Relaxed surfaces of Sb2MnAg5 (Pmm2)

Miller indices refer to the conventional cell with roughly a = 6.0 Å, b = 4.8 Å, c = 5.2 Å. A slab's termination, or an adsorbate's site, needn't be the most stable one. Unless it was free, the lattice is the bulk crystal's, which may come from another functional.

A (001) slab (20 Ag, 4 Mn and 8 Sb atoms), relaxed in r2SCAN with the first 16 atoms held:
32
Lattice="5.8187 0 0 0 9.502 0 0 0 23.9666" pbc="T T F"
Ag 1.492 2.376 10.023
Ag 4.327 2.376 10.023
Ag 1.492 7.127 10.023
Ag 4.327 7.127 10.023
Sb 0 0 10.989
Sb 0 4.751 10.989
Mn 2.909 0 11.144
Mn 2.909 4.751 11.144
Sb 2.909 2.376 12.823
Sb 2.909 7.127 12.823
Ag 0 2.376 13.068
Ag 0 7.127 13.068
Ag 1.464 0 13.992
Ag 4.355 0 13.992
Ag 1.464 4.751 13.992
Ag 4.355 4.751 13.992
Sb 2.909 2.376 7.326
Sb 2.909 7.127 7.326
Ag 0 2.376 7.555
Ag 0 7.127 7.555
Ag 1.483 0 8.321
Ag 4.335 0 8.321
Ag 1.483 4.751 8.321
Ag 4.335 4.751 8.321
Ag 1.497 2.376 15.81
Ag 4.322 2.376 15.81
Ag 1.497 7.127 15.81
Ag 4.322 7.127 15.81
Mn 2.909 0 16.476
Mn 2.909 4.751 16.476
Sb 0 0 16.619
Sb 0 4.751 16.619

A (001) slab (20 Ag, 4 Mn and 8 Sb atoms), relaxed in r2SCAN with the first 12 atoms held:
32
Lattice="5.8187 0 0 0 9.502 0 0 0 25.6455" pbc="T T F"
Sb 0 0 10.989
Sb 0 4.751 10.989
Mn 2.909 0 11.144
Mn 2.909 4.751 11.144
Sb 2.909 2.376 12.823
Sb 2.909 7.127 12.823
Ag 0 2.376 13.068
Ag 0 7.127 13.068
Ag 1.464 0 13.992
Ag 4.355 0 13.992
Ag 1.464 4.751 13.992
Ag 4.355 4.751 13.992
Sb 2.909 7.127 7.357
Ag 0 2.376 7.582
Ag 0 7.127 7.579
Ag 1.486 0.025 8.345
Ag 4.333 0.025 8.345
Ag 1.486 4.726 8.345
Ag 4.333 4.726 8.345
Ag 1.529 2.376 9.909
Ag 4.29 2.376 9.909
Ag 1.504 7.126 10.056
Ag 4.314 7.126 10.056
Ag 1.422 2.376 15.613
Ag 4.396 2.376 15.613
Ag 1.506 7.126 15.711
Ag 4.313 7.126 15.711
Mn 2.909 0.032 16.61
Mn 2.909 4.719 16.61
Sb 0 4.832 16.606
Sb 0 9.421 16.606
Sb 2.909 2.376 17.994

A (101) slab (30 Ag, 6 Mn and 12 Sb atoms), relaxed in r2SCAN with the first 16 atoms held:
48
Lattice="8.0915 0 0 0 9.502 0 0 0 25.8273" pbc="T T F"
Sb 4.228 0 11.243
Sb 4.228 4.751 11.243
Ag 5.971 2.376 11.586
Ag 5.971 7.127 11.586
Ag 1.088 0 12.386
Ag 1.088 4.751 12.386
Ag 2.782 2.376 12.739
Ag 2.782 7.127 12.739
Mn 6.212 0 13.377
Mn 6.212 4.751 13.377
Ag 8.01 2.376 13.556
Ag 8.01 7.127 13.556
Ag 3.193 0 14.421
Ag 3.193 4.751 14.421
Sb 5.045 2.376 14.584
Sb 5.045 7.127 14.584
Sb 7.813 0 7.346
Sb 7.813 4.751 7.346
Ag 1.295 2.376 7.811
Ag 1.295 7.127 7.811
Ag 4.877 0 8.365
Ag 6.447 2.376 8.414
Ag 4.877 4.751 8.365
Ag 6.447 7.127 8.414
Mn 1.885 0 9.288
Mn 1.885 4.751 9.288
Ag 3.691 2.376 9.37
Ag 3.691 7.127 9.37
Ag 7.093 0 10.21
Ag 7.093 4.751 10.21
Sb 0.76 2.376 10.729
Sb 0.76 7.127 10.729
Sb 0.284 0 15.204
Sb 0.284 4.751 15.204
Ag 1.905 2.376 15.711
Ag 1.905 7.127 15.711
Ag 5.465 0 16.641
Ag 5.465 4.751 16.641
Ag 6.962 2.376 17.336
Ag 6.962 7.127 17.336
Mn 2.59 0 17.366
Mn 2.59 4.751 17.366
Ag 4.181 2.376 17.463
Ag 4.181 7.127 17.463
Ag 8.029 0 18.241
Ag 8.029 4.751 18.241
Sb 1.6 2.376 18.674
Sb 1.6 7.127 18.674

A (102) slab (50 Ag, 10 Mn and 20 Sb atoms), relaxed in r2SCAN with the first 30 atoms held:
80
Lattice="9.502 0 0 0 12.9245 0 0 0 27.7157" pbc="T T F"
Mn 0 12.791 11.796
Mn 4.751 12.791 11.796
Ag 2.376 3.324 12.263
Ag 7.127 3.324 12.263
Ag 0 5.044 12.458
Ag 4.751 5.044 12.458
Ag 2.376 8.341 12.701
Ag 7.127 8.341 12.701
Sb 0 10.104 12.922
Sb 4.751 10.104 12.922
Sb 2.376 0.597 13.307
Sb 7.127 0.597 13.307
Ag 0 2.408 13.732
Ag 4.751 2.408 13.732
Ag 2.376 5.788 13.935
Ag 7.127 5.788 13.935
Mn 0 7.552 14.327
Mn 4.751 7.552 14.327
Ag 2.376 11.009 14.794
Ag 7.127 11.009 14.794
Ag 0 12.729 14.989
Ag 4.751 12.729 14.989
Ag 2.376 3.102 15.233
Ag 7.127 3.102 15.233
Sb 0 4.865 15.453
Sb 4.751 4.865 15.453
Sb 2.376 8.283 15.839
Sb 7.127 8.283 15.839
Ag 0 10.093 16.263
Ag 4.751 10.093 16.263
Ag 2.376 1.15 7.417
Ag 7.127 1.15 7.417
Ag 0 2.646 7.592
Ag 4.751 2.646 7.592
Sb 2.376 11.248 8.396
Sb 7.127 11.248 8.396
Ag 0 12.9 8.621
Ag 4.751 12.9 8.621
Ag 2.376 3.565 8.757
Ag 7.127 3.565 8.757
Mn 0 4.923 9.477
Mn 4.751 4.923 9.477
Ag 2.376 8.689 9.762
Ag 7.127 8.689 9.762
Ag 0 10.335 9.865
Ag 4.751 10.335 9.865
Ag 2.376 0.719 10.218
Ag 7.127 0.719 10.218
Sb 2.376 5.953 10.545
Sb 7.127 5.953 10.545
Sb 0 2.426 10.67
Sb 4.751 2.426 10.67
Ag 0 7.665 11.071
Ag 4.751 7.665 11.071
Ag 2.376 11.044 11.399
Ag 7.127 11.044 11.399
Ag 2.376 0.56 16.548
Ag 7.127 0.56 16.548
Mn 0 2.329 17.029
Mn 4.751 2.329 17.029
Ag 2.376 5.565 17.103
Ag 7.127 5.565 17.103
Ag 0 7.355 17.44
Ag 4.751 7.355 17.44
Ag 2.376 10.875 17.847
Ag 7.127 10.875 17.847
Sb 0 12.483 17.998
Sb 4.751 12.483 17.998
Sb 2.376 2.964 18.486
Sb 7.127 2.964 18.486
Ag 0 4.708 18.734
Ag 4.751 4.708 18.734
Ag 2.376 8.357 18.995
Ag 7.127 8.357 18.995
Mn 0 9.795 19.085
Mn 4.751 9.795 19.085
Ag 2.376 5.712 19.893
Ag 7.127 5.712 19.893
Sb 0 7.254 20.348
Sb 4.751 7.254 20.348

A (012) slab (30 Ag, 6 Mn and 12 Sb atoms, net moment 0.2 μB), relaxed in r2SCAN with the first 16 atoms held:
48
Lattice="5.8187 0 0 0 11.041 0 0 0 27.0776" pbc="T T F"
Sb 0 8.209 12.039
Ag 1.464 2.591 12.205
Ag 4.355 2.591 12.205
Mn 2.909 8.13 12.173
Sb 2.909 5.231 12.408
Ag 1.492 10.745 12.418
Ag 4.327 10.745 12.418
Ag 0 5.106 12.619
Sb 0 1.257 14.458
Mn 2.909 1.178 14.592
Ag 1.464 6.68 14.624
Ag 4.355 6.68 14.624
Ag 1.492 3.793 14.838
Ag 4.327 3.793 14.838
Sb 2.909 9.32 14.827
Ag 0 9.195 15.039
Sb 0 10.858 7.282
Ag 1.511 5.194 7.527
Ag 4.308 5.194 7.527
Sb 2.909 7.766 7.541
Mn 2.909 10.806 7.533
Ag 1.498 2.326 7.656
Ag 4.321 2.326 7.656
Ag 0 7.716 7.746
Mn 2.909 3.862 9.737
Sb 0 4.013 9.658
Ag 1.449 9.444 9.695
Ag 4.37 9.444 9.695
Ag 0 0.945 10.055
Ag 1.489 6.597 10.051
Ag 4.329 6.597 10.051
Sb 2.909 0.977 10.225
Sb 0 5.48 16.747
Ag 1.44 10.875 16.983
Ag 4.378 10.875 16.983
Mn 2.909 5.362 17.07
Sb 2.909 2.478 17.192
Ag 1.484 7.975 17.336
Ag 4.335 7.975 17.336
Ag 0 2.475 17.47
Mn 2.909 9.613 19.312
Sb 0 9.723 19.375
Ag 1.427 4.04 19.451
Ag 4.392 4.04 19.451
Ag 1.484 1.182 19.564
Ag 4.335 1.182 19.564
Ag 0 6.571 19.629
Sb 2.909 6.599 19.669
